Relaxed structures: amorphous SiO2/HfO2 with an oxide layer of 75% Zr and 25% Li

Each slab has the added oxide between SiO2 below and HfO2 above. Learned potentials melted, quenched and relaxed it. DFT then relaxed only its middle, for up to 12 steps.

A slab (Hf24Li2O109Si24Zr6), relaxed in r2SCAN:
165
Lattice="10.5 0 0 0 10.5 0 0 0 29" pbc="T T F"
O 0.204 5.249 5.327
O 2.096 7.242 5.46
O 9.776 2.42 5.582
O 7.091 1.838 5.727
O 10 7.893 5.682
O 7.37 8.236 5.665
O 4.869 7.239 5.796
O 8.949 10.359 5.791
Si 0.604 6.722 5.947
Si 8.625 1.405 6.213
Si 10.411 3.842 6.164
O 4.255 3.054 6.332
Si 3.409 7.758 6.305
Si 8.78 8.806 6.264
O 3.461 9.398 6.329
Si 6.324 7.329 6.518
Si 5.748 2.313 6.615
O 1.421 3.504 6.747
O 7.015 5.874 6.707
O 5.224 0.851 7.136
O 9.135 4.276 7.076
O 2.651 1.291 7.323
Si 2.862 2.906 7.253
Si 3.783 0.12 7.36
O 6.499 3.457 7.487
Si 7.624 4.631 7.531
O 0.657 6.54 7.565
O 3.221 7.095 7.783
O 8.755 1.414 7.857
O 8.639 8.682 7.912
O 6.136 8.044 7.981
Si 1.826 6.92 8.606
O 3.176 3.6 8.712
O 3.758 9.966 8.821
Si 7.291 8.768 8.871
O 7.843 4.937 9.095
O 7.026 10.352 9.119
Si 8.337 0.795 9.276
O 1.618 8.37 9.318
O 5.059 5.233 9.692
O 2.277 5.809 9.696
Si 3.494 4.713 9.834
Si 2.819 9.288 9.959
O 9.484 10.385 9.992
Si 6.595 4.933 10.247
O 7.986 1.959 10.294
O 7.892 8.318 10.322
O 2.117 10.472 10.841
O 3.773 8.45 10.934
O 6.381 3.6 11.14
Si 9.039 9.231 11.065
O 3.21 3.975 11.223
O 7.142 5.979 11.349
Si 7.267 2.377 11.693
O 10.26 8.473 11.791
Li 10.294 2.756 12.116
O 1.667 2.037 12.334
Si 2.129 0.446 12.37
O 8.686 10.011 12.514
O 6.374 1.335 12.569
Si 2.599 3.441 12.603
O 8.538 2.61 12.699
O 4.836 6.177 12.7
Si 6.439 6.482 12.711
Zr 4.389 8.12 12.782
O 6.398 8.098 12.769
O 1.523 4.522 13.193
O 3.492 10.474 13.191
O 1.045 10.17 13.345
Si 10.065 9.261 13.354
O 3.784 2.856 13.473
O 2.529 7.63 13.713
Zr 7.885 1.092 14.118
O 7.09 5.844 14.059
Zr 1.095 6.273 14.237
O 10.413 7.917 14.207
Zr 4.86 1.527 14.527
O 9.602 5.546 14.622
O 9.468 10.25 14.68
O 6.457 2.801 14.787
O 4.613 8.523 14.959
Zr 2.583 9.359 14.999
O 6.437 0.205 15.092
Si 8.18 6.181 15.236
O 9.01 2.173 15.586
O 3.331 0.602 15.823
Hf 9.969 3.925 15.93
O 4.747 5.934 15.918
O 7.928 7.607 15.923
O 4.238 2.946 16.014
O 1.243 5.323 16.017
O 0.964 2.398 16.08
Zr 5.888 4.241 16.055
Si 4.457 7.483 16.223
O 1.041 9.489 16.224
Hf 10.29 0.634 16.308
O 7.963 4.892 16.269
O 2.876 7.89 16.547
Hf 2.75 2.214 17.053
Hf 7.27 9.15 17.248
O 5.379 7.892 17.527
O 8.909 10.438 17.548
O 10.298 4.151 17.833
O 5.939 3.664 17.935
O 6.116 0.134 17.991
O 0.218 7.242 17.96
O 0.923 0.49 18.115
Hf 1.453 5.54 18.128
O 2.899 4.099 18.21
Hf 1.573 8.849 18.189
Li 6.862 1.93 18.39
O 3.573 1.757 18.775
O 8.011 8.318 18.823
O 2.659 6.937 18.939
O 3.315 9.381 19.034
O 8.513 2.074 19.188
Hf 4.782 0.256 19.447
Hf 4.599 3.681 19.391
Hf 9.88 0.587 19.476
Hf 9.406 7.15 19.533
Hf 4.521 7.458 19.47
Hf 9.398 3.809 19.614
O 8.358 5.488 19.58
O 5.21 5.596 19.878
O 0.27 9.081 19.878
O 0.468 5.458 19.96
O 5.708 2.07 20.053
O 0.388 2.192 20.058
O 5.663 8.997 20.093
O 4.458 0.321 21.636
O 9.709 0.323 21.634
O 4.458 3.822 21.637
O 9.709 3.821 21.632
O 4.458 7.32 21.633
O 9.707 7.327 21.634
O 1.737 0.326 21.829
O 6.987 0.319 21.834
O 1.737 3.825 21.831
O 6.985 3.818 21.831
O 1.736 7.327 21.826
O 6.986 7.323 21.832
Hf 0.623 2.075 22.117
Hf 5.871 2.068 22.12
Hf 0.622 5.576 22.114
Hf 5.872 5.57 22.119
Hf 0.619 9.076 22.115
Hf 5.872 9.071 22.12
Hf 3.206 0.323 23.22
Hf 8.459 0.32 23.222
Hf 3.208 3.823 23.222
Hf 8.459 3.82 23.218
Hf 3.206 7.324 23.217
Hf 8.459 7.323 23.22
O 2.061 2.075 23.646
O 4.503 2.071 23.594
O 7.312 2.071 23.648
O 9.754 2.074 23.59
O 2.062 5.576 23.641
O 4.505 5.575 23.593
O 7.314 5.57 23.642
O 9.755 5.575 23.587
O 2.055 9.075 23.645
O 4.497 9.071 23.588
O 9.75 9.076 23.59
O 7.307 9.072 23.653

A slab (Hf24Li2O109Si24Zr6), relaxed in r2SCAN:
165
Lattice="10.5 0 0 0 10.5 0 0 0 29" pbc="T T F"
O 7.592 0.254 5.368
O 5.003 0.852 5.359
O 8.409 8.034 5.374
O 2.281 0.068 5.645
O 10.147 10.115 5.594
O 7.334 5.437 5.746
O 4.732 4.597 5.808
O 6.743 2.852 5.914
Si 8.635 9.6 5.896
Si 6.46 1.243 6.029
O 3.147 2.494 6.112
O 2.041 4.934 6.082
Si 3.574 0.929 6.157
O 9.927 5.965 6.179
Si 8.407 6.592 6.204
Si 6.264 4.363 6.364
Si 3.355 4.049 6.497
Si 0.918 10.482 6.543
Si 0.693 5.272 6.95
O 0.814 1.424 7.265
O 8.428 9.501 7.505
O 3.861 0.274 7.633
O 6.341 0.931 7.621
O 0.218 3.897 7.614
O 7.872 6.981 7.696
O 0.94 9.397 7.747
O 5.873 8.886 7.812
O 6.105 4.55 7.995
O 3.555 4.084 8.123
O 1.153 6.205 8.177
Si 7.405 8.448 8.201
Si 5.293 10.36 8.274
Si 0.314 2.493 8.356
O 9.287 2.164 8.749
Si 4.897 4.13 9.036
Si 1.068 9.336 9.355
O 1.245 2.462 9.684
Si 0.583 6.346 9.66
O 5.071 2.684 9.769
O 7.755 8.636 9.752
O 0.4 7.948 9.927
O 2.583 9.221 9.93
O 5.208 10.299 9.871
O 9.626 5.813 10.013
O 0.333 0.074 10.075
Si 8.61 2.462 10.203
O 4.872 5.216 10.247
O 8.039 3.965 10.383
O 7.293 1.634 10.567
O 1.535 5.562 10.68
Si 0.676 1.476 10.868
Si 5.909 2.309 11.122
Si 8.516 5.329 11.083
O 7.355 6.458 11.063
Si 7.567 8.062 11.237
O 9.743 2.124 11.314
Si 2.759 8.762 11.495
Si 5.29 10.107 11.476
O 3.224 7.228 11.581
Si 4.95 4.985 11.879
Li 0.105 7.792 11.875
O 6.359 8.949 11.857
Si 2.355 5.92 12.029
O 5.44 1.095 12.083
O 5.851 3.627 12.074
O 1.569 1.28 12.156
O 8.851 8.229 12.223
O 3.911 9.65 12.162
O 1.406 8.998 12.334
O 3.393 4.726 12.355
O 9.049 5.1 12.595
O 5.476 6.163 12.829
O 1.336 6.373 13.188
Hf 1.171 0.052 13.697
O 9.743 10.429 13.986
Si 8.767 5.165 14.225
Zr 8.817 8.63 14.239
O 7.85 6.538 14.465
Li 8.551 1.86 14.602
O 7.021 9.194 14.618
Hf 5.744 6.693 14.723
O 8.067 3.817 14.777
O 2.13 9.091 15.008
O 1.785 1.202 15.138
O 10.148 5.372 15.061
Zr 1.63 7.084 15.098
O 3.608 6.444 15.15
O 5.706 4.919 15.48
O 10.188 8.1 15.599
O 7.279 1.385 15.922
O 1.939 4.26 16.116
Hf 3.804 4.69 16.373
O 5.695 7.93 16.39
Zr 6.636 10.104 16.365
Zr 2.55 0.071 16.519
O 4.673 0.404 16.47
Zr 6.963 3.482 16.619
O 4.897 3.099 17.037
Hf 0.124 4.708 16.952
O 1.221 6.64 17.023
O 9.111 3.313 17.307
O 8.373 9.217 17.489
Hf 10.214 8.029 17.748
O 2.813 1.747 17.782
O 9.357 6.158 17.823
O 1.022 9.747 17.849
O 3.823 5.947 17.941
O 3.459 9.088 17.863
O 6.868 5.024 17.954
Zr 4.913 7.714 18.194
Hf 4.878 1.395 18.25
O 6.81 2.186 18.453
O 5.965 10.015 18.477
O 1.123 4.428 18.778
Hf 8.779 2.407 19.137
O 0.25 1.91 19.174
Hf 7.931 5.942 19.28
Hf 2.02 2.566 19.432
Hf 2.35 5.885 19.411
O 6.494 7.512 19.37
O 1.08 7.606 19.373
Hf 2.25 9.239 19.434
Hf 7.647 9.345 19.43
O 8.979 7.814 19.783
O 8.647 0.513 19.913
O 3.518 0.717 19.874
O 3.372 4.146 19.938
O 3.586 7.661 19.933
O 8.818 4.228 19.961
O 2.338 2.412 21.547
O 2.334 9.407 21.547
O 7.587 2.416 21.558
O 2.335 5.916 21.551
O 7.582 5.918 21.564
O 7.581 9.411 21.56
O 4.867 2.412 21.748
O 4.865 5.912 21.745
O 10.114 2.413 21.752
O 10.111 5.913 21.752
O 4.863 9.409 21.753
O 10.11 9.409 21.756
Hf 3.753 0.66 22.03
Hf 9.002 0.661 22.042
Hf 3.751 4.161 22.03
Hf 8.999 4.162 22.045
Hf 3.748 7.66 22.033
Hf 8.995 7.661 22.046
Hf 1.091 2.409 23.135
Hf 6.336 2.41 23.142
Hf 1.086 5.91 23.138
Hf 6.331 5.911 23.145
Hf 1.09 9.407 23.137
Hf 6.335 9.409 23.145
O 2.385 0.658 23.501
O 7.631 0.663 23.513
O 2.385 4.157 23.504
O 7.631 4.158 23.519
O 2.385 7.663 23.511
O 7.631 7.665 23.525
O 5.189 0.662 23.564
O 10.444 0.661 23.564
O 5.188 4.163 23.561
O 10.444 4.163 23.566
O 5.188 7.657 23.564
O 10.442 7.658 23.569

A slab (Hf24Li2O109Si24Zr6), relaxed in r2SCAN:
165
Lattice="10.5 0 0 0 10.5 0 0 0 29" pbc="T T F"
O 1.678 7.81 5.35
O 2.26 10.498 5.583
O 1.025 2.388 5.793
O 1.518 5.007 5.848
O 9.948 6.637 5.815
O 4.038 8.484 6.002
O 7.526 5.428 6.121
Si 1.042 6.544 6.132
Si 2.509 8.99 6.108
O 3.497 2.172 6.448
Si 2.102 1.363 6.458
O 5.747 3.474 6.523
O 9.637 4.157 6.541
O 5.216 6.1 6.483
O 5.687 0.768 6.608
Si 0.705 3.779 6.568
Si 9.001 5.64 6.67
Si 6.244 4.941 6.969
Si 4.938 7.596 7.011
Si 4.978 2.168 7.063
O 6.199 8.6 7.283
O 1.365 6.654 7.731
O 2.074 9.091 7.661
Si 6.011 10.142 7.749
O 1.629 1.094 8.007
O 0.963 3.523 8.17
O 8.922 6.267 8.162
O 7.383 0.137 8.417
O 4.189 7.248 8.379
O 9.574 1.588 8.466
O 6.573 4.87 8.576
O 4.911 2.234 8.706
Si 1.471 7.997 8.656
Si 0.591 2.062 8.81
O 4.709 10.22 8.775
O 10.448 8.305 9.083
Si 8.236 1.189 9.285
O 7.482 2.614 9.423
Si 9.429 7.036 9.545
Si 4.696 0.997 9.745
Si 6.806 3.986 9.916
Si 3.84 7.302 9.94
O 2.321 7.849 10.007
O 3.915 5.809 10.448
O 3.275 0.992 10.481
O 0.855 1.854 10.481
O 10.079 5.852 10.506
O 8.293 7.713 10.515
O 8.866 0.892 10.741
O 5.905 0.844 10.768
O 2.814 3.567 10.833
O 5.448 3.738 10.75
O 7.749 4.809 10.937
O 4.787 8.216 10.855
Si 2.417 2.091 11.251
Si 4.103 4.464 11.269
Si 9.908 1.761 11.592
O 9.733 3.344 11.639
Si 9.241 4.929 11.595
O 7.512 9.727 12.009
Si 8.011 8.2 12.075
Si 6.324 0.295 12.248
Si 5.097 8.281 12.445
O 6.556 7.441 12.633
O 10.344 0.925 12.843
O 2.393 1.852 12.801
O 4.166 4.709 12.834
O 5.125 9.844 12.829
O 6.586 1.584 13.107
O 9.216 5.429 13.105
O 9.234 8.029 13.075
O 4.114 7.452 13.399
Zr 5.448 5.658 14.011
Zr 1.43 0.64 14.068
Li 8.164 4.302 14.218
O 2.291 9.478 14.439
O 6.346 4.052 14.479
Zr 9.543 6.978 14.847
O 8.595 2.648 14.969
Zr 6.595 2.002 15.077
O 7.331 0.06 15.27
Zr 3.355 8.047 15.335
O 1.121 7.104 15.382
O 7.779 7.936 15.385
O 4.491 6.024 15.626
O 5.192 8.848 15.611
O 0.985 1.531 15.7
O 4.729 1.537 15.699
O 1.215 4.442 15.67
O 8.778 5.316 15.683
Si 6.795 9.143 15.834
Zr 10.113 3.349 15.973
Li 2.808 3.403 16.076
Hf 1.255 6.02 17.123
O 9.826 7.113 17.218
O 3.094 7.285 17.236
O 6.63 1.724 17.438
O 2.896 9.936 17.401
O 2.839 2.009 17.517
O 9.864 1.973 17.538
O 6.448 4.496 17.54
O 6.855 9.546 17.457
Hf 4.54 0.85 17.573
O 2.975 4.721 17.602
O 6.469 6.976 17.584
O 9.999 9.926 17.58
O 10.066 4.577 17.676
Hf 1.198 0.698 17.833
Hf 4.76 5.837 17.813
Hf 8.186 5.838 17.767
Hf 8.277 0.61 17.992
O 1.251 7.325 18.91
Hf 10.023 8.406 18.965
Hf 2.979 8.541 18.986
O 4.717 2.128 19.132
Hf 6.484 3.18 19.066
Hf 2.904 3.35 19.117
Hf 6.457 8.371 19.106
Hf 10.011 3.269 19.217
O 8.298 7.314 19.249
O 1.173 2.024 19.337
O 4.64 7.301 19.268
O 4.787 9.851 19.312
O 8.222 2.051 19.419
O 4.739 4.606 19.527
O 8.221 4.611 19.485
O 1.28 9.842 19.481
O 1.228 4.531 19.613
O 8.205 9.847 19.552
O 2.983 3.449 21.201
O 6.486 3.449 21.203
O 9.986 3.451 21.204
O 2.985 8.699 21.19
O 6.483 8.701 21.191
O 9.986 8.704 21.189
O 2.984 0.725 21.385
O 6.485 0.726 21.388
O 9.985 0.73 21.386
O 2.985 5.973 21.396
O 6.486 5.974 21.394
O 9.986 5.976 21.384
Hf 1.234 4.859 21.685
Hf 4.735 4.859 21.686
Hf 8.236 4.858 21.686
Hf 1.234 10.111 21.672
Hf 4.734 10.109 21.671
Hf 8.235 10.112 21.671
Hf 2.985 2.191 22.78
Hf 6.485 2.191 22.783
Hf 9.985 2.192 22.784
Hf 2.985 7.447 22.777
Hf 6.486 7.448 22.777
Hf 9.986 7.446 22.771
O 1.234 8.737 23.143
O 4.733 8.738 23.144
O 8.232 8.737 23.14
O 1.235 1.042 23.203
O 4.733 1.043 23.201
O 8.235 1.042 23.205
O 1.236 3.485 23.157
O 4.734 3.484 23.155
O 8.234 3.484 23.159
O 1.23 6.297 23.206
O 4.735 6.298 23.209
O 8.239 6.298 23.206

A slab (Hf24Li2O109Si24Zr6), relaxed in r2SCAN:
165
Lattice="10.5 0 0 0 10.5 0 0 0 29" pbc="T T F"
O 5.72 2.302 5.328
O 0.426 2.668 5.263
O 3.056 2.138 5.385
O 8.345 2.953 5.415
O 6.562 4.777 5.893
Si 6.883 3.196 6.023
Si 9.728 3.36 6.123
Si 4.426 1.811 6.176
Si 1.737 2.535 6.218
O 10.031 4.957 6.248
O 4.343 6.039 6.218
O 3.531 8.483 6.296
O 1.696 6.511 6.396
O 4.562 0.267 6.552
Si 3.181 6.99 6.798
Si 5.746 5.693 6.942
O 1.871 3.975 6.987
Si 0.891 5.282 7.088
O 1.403 1.349 7.294
O 6.633 6.939 7.43
Si 4.098 9.515 7.419
O 4.299 2.592 7.599
O 6.863 2.815 7.618
O 9.836 2.84 7.677
O 9.449 0.381 8.152
Si 0.095 1.511 8.25
O 5.412 4.876 8.303
O 5.341 8.984 8.308
Si 5.512 3.273 8.418
O 3.284 7.019 8.432
O 7.892 8.933 8.48
O 0.522 5.616 8.627
Si 6.588 8.017 8.634
O 2.936 9.624 8.57
Si 8.302 10.304 9.12
O 6.921 0.642 9.341
Si 2.654 8.227 9.387
O 1.058 7.974 9.594
O 0.573 1.724 9.771
O 5.67 2.831 9.964
Si 0.405 6.523 9.956
O 6.744 7.356 10.083
O 9.367 6.694 10.449
Si 6.278 1.462 10.58
O 8.901 10.098 10.621
O 3.352 8.257 10.818
O 1.368 5.842 11.068
Si 7.88 6.786 11.121
Si 1 1.891 11.319
O 5.095 0.746 11.389
O 7.616 1.717 11.545
O 2.453 1.268 11.591
O 7.296 5.399 11.688
O 0.904 3.419 11.783
Si 8.808 0.601 11.865
O 10.292 1.18 12.18
Li 7.643 3.627 12.324
Si 1.636 4.778 12.263
Si 3.804 0.819 12.413
Si 3.555 8.27 12.424
O 7.817 7.702 12.481
O 3.127 4.489 12.756
O 4.918 7.551 12.778
O 3.546 9.816 12.933
O 2.298 7.561 13.19
O 8.484 10.375 13.275
Zr 6.236 6.14 13.414
O 4.108 1.828 13.622
O 6.068 4.043 13.571
O 0.805 5.363 13.57
O 8.767 3.006 13.88
Si 1.172 6.876 14.141
O 10.334 7.742 14.134
Zr 8.525 8.459 14.283
Zr 4.136 3.707 14.383
O 7.726 5.825 14.659
Li 10.346 3.946 14.758
O 4.598 5.787 14.845
Zr 9.189 1.16 14.852
O 6.733 8.151 15.145
Hf 7.485 3.864 15.181
O 0.488 1.847 15.349
O 7.451 1.736 15.615
O 1.789 6.725 15.617
O 2.572 3.349 15.714
O 9.035 9.839 15.759
O 5.503 3.413 16.127
Zr 3.69 6.963 16.163
O 9.109 4.133 16.347
Si 1.695 2.151 16.402
O 5.599 10.045 16.445
Si 6.329 8.617 16.644
O 2.544 0.847 16.881
Zr 5.962 1.414 16.916
O 5.327 7.54 17.288
O 3.06 8.395 17.643
O 0.981 2.901 17.737
O 3.677 5.697 17.683
O 7.541 8.49 17.756
O 0.128 0.539 17.985
O 7.594 0.691 17.954
O 7.157 5.714 17.961
O 7.105 3.192 18.079
O 0.207 8.499 18.075
O 3.76 3.3 18.207
Hf 8.86 4.666 18.226
O 0.256 5.512 18.169
Hf 1.81 9.841 18.191
Hf 5.481 4.533 18.34
Hf 9.041 9.838 18.337
Hf 2.056 4.606 18.402
O 5.381 1.089 18.956
Hf 3.815 7.469 19.432
Hf 0.303 1.897 19.533
Hf 0.244 7.122 19.539
Hf 7.114 7.258 19.464
O 2.117 0.822 19.624
Hf 7.369 1.885 19.595
Hf 3.774 1.992 19.651
O 5.351 6.052 19.683
O 2.135 6.166 19.71
O 8.905 6.172 19.705
O 9.118 3.304 19.784
O 9.085 0.781 19.935
O 1.916 3.399 20.049
O 5.489 8.58 19.993
O 8.902 8.636 19.985
O 2.066 8.705 19.986
O 5.539 3.371 20.072
O 0.257 2.23 21.661
O 3.759 2.23 21.658
O 7.267 2.228 21.662
O 0.257 7.481 21.651
O 3.758 7.482 21.652
O 7.262 7.477 21.653
O 0.257 10.008 21.845
O 3.761 10.008 21.847
O 7.26 10.005 21.843
O 0.255 4.755 21.853
O 3.757 4.755 21.855
O 7.259 4.754 21.854
Hf 2.005 3.641 22.144
Hf 5.508 3.643 22.145
Hf 9.007 3.637 22.148
Hf 2.007 8.894 22.131
Hf 5.509 8.891 22.135
Hf 9.008 8.888 22.131
Hf 0.257 0.973 23.241
Hf 3.76 0.977 23.24
Hf 7.261 0.97 23.241
Hf 0.256 6.229 23.237
Hf 3.755 6.23 23.238
Hf 7.258 6.227 23.24
O 2.009 2.268 23.615
O 5.507 2.269 23.615
O 9.008 2.265 23.623
O 2.004 7.521 23.604
O 5.504 7.523 23.61
O 9.008 7.52 23.609
O 2.005 5.08 23.668
O 5.507 5.082 23.667
O 9.005 5.078 23.671
O 2.008 10.327 23.66
O 5.512 10.326 23.663
O 9.006 10.322 23.661

A slab (Hf24Li2O109Si24Zr6), relaxed in r2SCAN:
165
Lattice="10.5 0 0 0 10.5 0 0 0 29" pbc="T T F"
O 8.34 2.939 5.266
O 9.342 5.638 5.505
O 2.795 9.296 5.696
O 0.24 7.899 5.83
O 4.373 0.968 5.854
O 0.444 3.66 5.864
Si 9.357 4.074 5.952
O 2.63 5.498 5.971
O 7.881 7.636 6.227
O 5.598 9.187 6.276
O 5.832 3.13 6.394
Si 9.432 7.019 6.373
Si 4.148 9.952 6.402
O 2.979 3.093 6.471
Si 1.805 4.212 6.596
O 5.072 6.774 6.564
Si 1.552 8.604 6.569
Si 4.413 2.364 6.702
Si 7.42 2.819 6.674
Si 6.339 7.835 6.841
Si 3.541 6.37 7.019
O 8.438 3.956 7.35
O 2.469 7.542 7.434
O 0.802 9.751 7.433
O 7.462 1.465 7.608
O 9.897 6.681 7.913
O 3.784 10.035 7.994
O 1.189 4.68 8.053
O 4.423 2.023 8.291
O 3.766 5.393 8.294
O 6.7 7.83 8.418
Si 0.62 0.262 8.672
O 9.77 1.144 8.658
O 1.883 1.278 8.672
Si 3.447 0.871 8.856
Si 0.252 5.694 8.914
Si 8.202 1.289 9.062
O 5.778 4.305 9.394
O 7.858 2.705 9.707
Si 4.496 5.234 9.688
O 9.89 4.734 9.822
O 1.042 6.878 9.833
Si 6.106 7.809 9.919
O 0.699 9.681 9.926
O 4.977 6.694 10.154
O 5.377 9.219 10.202
O 7.958 0.254 10.394
O 3.674 0.657 10.423
Si 6.8 3.639 10.434
Si 1.236 8.291 10.639
O 3.491 4.641 10.793
O 7.268 7.551 11.006
O 2.843 8.663 10.996
Si 4.106 9.746 11.043
O 7.645 4.81 11.157
Si 9.267 4.608 11.301
O 5.949 2.75 11.487
O 9.494 3.156 11.934
Si 8.262 0.131 12.046
O 0.506 8.269 12.091
O 9.934 5.728 12.2
Si 3.395 4.963 12.384
O 9.735 0.6 12.509
Si 7.144 7.71 12.623
O 4.484 9.887 12.587
O 3.032 6.479 12.722
O 8.05 9.108 12.782
Li 0.808 10.132 12.779
Si 5.72 3.204 13.019
O 2.214 4.051 13
O 4.909 4.649 12.986
O 7.392 0.949 13.179
O 5.663 7.563 13.19
Zr 3.661 8.197 13.442
O 7.998 6.71 13.594
Zr 10.208 7.083 13.573
Zr 9.068 2.402 13.691
O 7.161 3.567 13.717
O 4.803 2.205 13.857
Li 5.529 0.425 13.97
O 2.115 9.47 13.994
Si 1.414 4.352 14.417
O 0.166 3.33 14.498
O 0.892 5.896 14.544
Hf 6.916 5.376 14.889
O 9.494 1.013 15.234
O 9.69 8.283 15.233
Zr 8.416 9.781 15.189
O 3.942 8.372 15.395
O 2.544 4.148 15.541
O 6.571 9.286 15.498
O 8.513 4.674 15.619
Zr 3.929 2.744 15.663
O 5.385 4.308 15.741
Hf 2.653 10.101 15.808
O 1.976 1.499 15.879
O 4.466 0.726 15.967
O 6.521 6.526 16.522
Zr 5.372 8.157 16.82
Hf 0.187 1.372 16.947
O 0.992 9.807 16.95
O 8.842 9.878 17.286
O 8.844 2.378 17.442
Hf 9.403 4.52 17.39
O 10 6.359 17.386
O 0.606 3.322 17.494
O 4.624 2.808 17.62
O 4.165 6.527 17.55
O 3.605 9.643 17.644
Hf 10.226 8.242 17.692
Hf 5.352 4.822 17.78
Hf 4.953 0.764 18.044
O 6.163 9.401 18.238
O 7.265 4.409 18.268
O 1.243 1.127 18.846
O 1.415 7.992 18.8
O 6.618 1.224 19.052
Hf 7.913 9.97 19.14
Hf 7.919 2.701 19.181
Hf 2.922 6.457 19.172
Hf 2.391 9.798 19.233
O 1.703 4.877 19.314
O 9.19 8.419 19.44
Hf 1.008 3.138 19.503
O 9.587 4.051 19.534
O 3.843 0.826 19.632
O 4.358 4.916 19.555
O 9.13 1.066 19.701
O 3.78 8.209 19.765
O 2.689 2.866 21.293
O 7.941 2.865 21.283
O 2.69 6.365 21.294
O 7.941 6.365 21.283
O 2.689 9.867 21.294
O 7.94 9.867 21.283
O 5.215 2.861 21.488
O 10.468 2.862 21.483
O 5.215 6.36 21.486
O 10.469 6.363 21.481
O 5.215 9.861 21.488
O 10.467 9.861 21.484
Hf 4.102 1.112 21.78
Hf 9.354 1.112 21.768
Hf 4.102 4.611 21.779
Hf 9.354 4.612 21.767
Hf 4.103 8.111 21.778
Hf 9.355 8.111 21.767
Hf 1.437 2.861 22.876
Hf 6.691 2.86 22.87
Hf 1.437 6.361 22.875
Hf 6.691 6.36 22.869
Hf 1.437 9.86 22.876
Hf 6.691 9.86 22.87
O 7.984 1.114 23.24
O 7.984 4.613 23.238
O 2.732 8.114 23.249
O 7.983 8.113 23.237
O 0.29 1.111 23.296
O 2.731 1.114 23.252
O 5.544 1.11 23.301
O 0.29 4.612 23.297
O 2.731 4.611 23.251
O 5.544 4.611 23.301
O 0.29 8.11 23.298
O 5.544 8.11 23.301
